Relaxed structures from a DFT study of the Σ83 (735)[11-2] symmetric tilt grain boundary in diamond-cubic Si

They can include metastable forms and reference structures, such as a clean host or a free molecule. Learned potentials proposed many of the starting structures, and made any amorphous part.

The cleaved cell (Si106, net moment 1.7 μB), relaxed in r2SCAN with forces of up to 0.12 eV/Å left:
106
Lattice="6.6678 0 0 -1.1113 10.1244 0 0 0 45.0566" pbc="T T F"
Si 3.493 4.116 6.722
Si -0.085 8.534 6.973
Si 4.735 9.897 7.295
Si 2.191 9.915 7.53
Si 2.48 2.029 7.556
Si 5.54 3.754 8.03
Si 0.147 1.78 8.051
Si 2.5 5.399 8.577
Si -0.78 7.492 9.03
Si 3.521 3.381 9.171
Si 0.196 5.34 9.193
Si 3.623 7.141 9.771
Si 2.455 9.211 9.781
Si 0.234 0.948 10.324
Si 0.233 8.993 10.538
Si 4.723 0.602 11.177
Si 3.569 2.627 11.326
Si 0.234 4.588 11.473
Si 1.278 2.492 11.764
Si 3.59 6.418 12.071
Si 4.728 4.367 12.377
Si 1.349 6.167 12.821
Si 0.239 8.244 12.771
Si 3.594 10.037 13.428
Si 4.686 7.961 13.503
Si 1.304 1.744 13.987
Si 1.351 9.819 14.135
Si 4.706 3.628 14.617
Si 5.776 1.53 14.791
Si 1.323 5.422 15.072
Si 2.449 3.361 15.244
Si 4.674 7.254 15.746
Si 5.804 5.21 15.971
Si 2.431 6.984 16.419
Si 1.358 9.087 16.384
Si 5.787 0.818 17.05
Si -0.884 8.857 17.083
Si 2.439 2.619 17.464
Si 3.558 0.564 17.768
Si 5.786 4.492 18.237
Si 0.25 2.457 18.348
Si 2.41 6.206 18.625
Si 3.538 4.134 18.858
Si -0.874 8.123 19.311
Si 0.251 6.077 19.582
Si 3.549 7.809 19.874
Si 2.488 9.878 20.011
Si 0.894 1.976 20.57
Si 0.209 9.755 20.601
Si 3.014 3.022 20.889
Si 4.225 1.233 21.815
Si 0.74 5.923 21.893
Si 2.916 6.925 21.879
Si 2.669 4.684 22.424
Si 6.37 1.787 22.658
Si -0.238 9.9 22.891
Si 3.06 0.172 23.597
Si 3.068 8.237 23.733
Si -0.194 6.408 24.007
Si 5.328 8.411 24.271
Si 3.031 4.655 24.709
Si -0.28 2.718 24.956
Si 1.918 6.693 25.036
Si 5.318 4.792 25.258
Si 3.094 0.96 25.81
Si 1.899 2.985 25.899
Si 5.337 1.189 26.467
Si 5.347 9.237 26.455
Si 1.962 7.442 27.198
Si 0.886 9.519 27.221
Si 5.322 5.55 27.53
Si 4.235 7.636 27.775
Si 1.923 3.725 28.168
Si 0.833 5.804 28.411
Si 5.319 1.912 28.739
Si 4.174 3.971 28.857
Si 1.995 0.107 29.46
Si 0.844 2.147 29.558
Si 4.237 8.373 30.004
Si 4.246 0.322 30.149
Si 0.85 6.553 30.633
Si -0.234 8.647 30.814
Si 4.176 4.7 31.103
Si 3.099 6.793 31.317
Si 0.845 2.859 31.797
Si -0.277 4.916 31.862
Si 4.255 1.05 32.421
Si 3.094 3.085 32.438
Si -0.244 9.394 33.081
Si 6.441 1.369 33.309
Si 3.093 7.521 33.566
Si 1.992 9.609 33.796
Si -0.282 5.617 34.065
Si 5.333 7.699 34.318
Si 3.092 3.774 34.652
Si 1.947 5.833 34.709
Si -0.177 2.094 35.645
Si 5.216 4.246 35.563
Si 3.15 0.205 36.115
Si 2.109 2.473 36.349
Si 5.44 0.147 36.7
Si 5.359 8.021 36.694
Si 1.034 8.297 36.904
Si 2.174 6.261 36.982
Si 4.51 5.779 37.303
Si 2.547 4.314 38.335

The cleaved cell (Si106, net moment 2 μB), relaxed in r2SCAN with forces of up to 0.12 eV/Å left:
106
Lattice="6.6678 0 0 -1.1113 10.1244 0 0 0 45.0566" pbc="T T F"
Si 3.043 3.926 6.61
Si 5.012 5.384 7.639
Si 2.675 5.877 7.955
Si 1.524 7.902 8.05
Si 4.814 9.875 8.244
Si -0.82 7.625 8.267
Si 2.594 2.079 8.594
Si 2.525 9.937 8.83
Si 0.307 1.697 9.299
Si 5.705 3.852 9.388
Si 2.434 5.448 10.229
Si 3.575 3.383 10.288
Si 5.819 7.302 10.643
Si 0.212 5.222 10.885
Si 2.469 9.213 11.151
Si 3.576 7.13 11.385
Si 0.252 0.969 11.632
Si 0.236 8.998 11.884
Si 4.731 0.657 12.519
Si 3.577 2.695 12.501
Si 1.329 2.447 13.143
Si 0.227 4.519 13.088
Si 3.581 6.406 13.635
Si 4.676 4.318 13.815
Si 0.241 8.249 14.158
Si 1.336 6.165 14.334
Si 3.6 10.056 14.79
Si 4.702 7.99 14.958
Si 1.324 1.72 15.377
Si 1.369 9.804 15.539
Si 4.679 3.598 16.047
Si 5.788 1.519 16.187
Si 1.316 5.414 16.559
Si 2.431 3.338 16.677
Si 4.684 7.263 17.193
Si 5.782 5.197 17.398
Si 1.368 9.075 17.802
Si 2.442 6.979 17.875
Si 5.794 0.808 18.457
Si -0.869 8.853 18.526
Si 2.432 2.603 18.896
Si 3.565 0.554 19.186
Si 5.779 4.481 19.665
Si 0.243 2.445 19.773
Si 2.419 6.2 20.075
Si 3.535 4.12 20.289
Si -0.864 8.116 20.752
Si 0.251 6.064 21.015
Si 3.558 7.803 21.32
Si 2.497 9.872 21.434
Si 0.892 1.967 21.996
Si 0.219 9.75 22.033
Si 3.012 3.011 22.32
Si 4.229 1.224 23.244
Si 0.735 5.906 23.329
Si 2.908 6.916 23.319
Si 2.667 4.673 23.857
Si 6.375 1.782 24.087
Si -0.233 9.894 24.322
Si 3.066 0.164 25.027
Si 3.064 8.226 25.173
Si -0.197 6.395 25.445
Si 5.327 8.4 25.692
Si 3.031 4.646 26.141
Si -0.27 2.713 26.388
Si 1.912 6.682 26.477
Si 5.313 4.779 26.703
Si 3.105 0.951 27.239
Si 1.913 2.974 27.335
Si 5.351 1.183 27.892
Si 5.346 9.226 27.872
Si 1.949 7.429 28.642
Si 0.88 9.515 28.642
Si 5.312 5.535 28.98
Si 4.227 7.632 29.194
Si 1.948 3.712 29.608
Si 0.825 5.769 29.84
Si 5.343 1.909 30.163
Si 4.195 3.95 30.341
Si 1.984 0.104 30.876
Si 0.864 2.165 31.013
Si 4.227 8.372 31.415
Si 4.232 0.338 31.543
Si 0.842 6.505 32.056
Si -0.232 8.598 32.186
Si 4.214 4.685 32.613
Si 3.098 6.744 32.673
Si 0.865 2.888 33.27
Si -0.247 4.955 33.448
Si 4.208 1.065 33.804
Si 3.086 3.142 34.031
Si -0.236 9.314 34.427
Si 6.434 1.256 34.566
Si 3.091 7.442 34.885
Si 2.009 9.546 35.078
Si -0.204 5.691 35.705
Si 5.284 7.73 35.748
Si 3.114 3.889 36.358
Si 2.007 6.099 36.485
Si 6.429 1.89 36.866
Si 5.395 4 36.897
Si 2.069 1.893 37.176
Si 2.158 9.956 37.411
Si 4.299 8.527 37.717
Si 5.307 0.544 38.447
Si 2.196 7.666 38.391
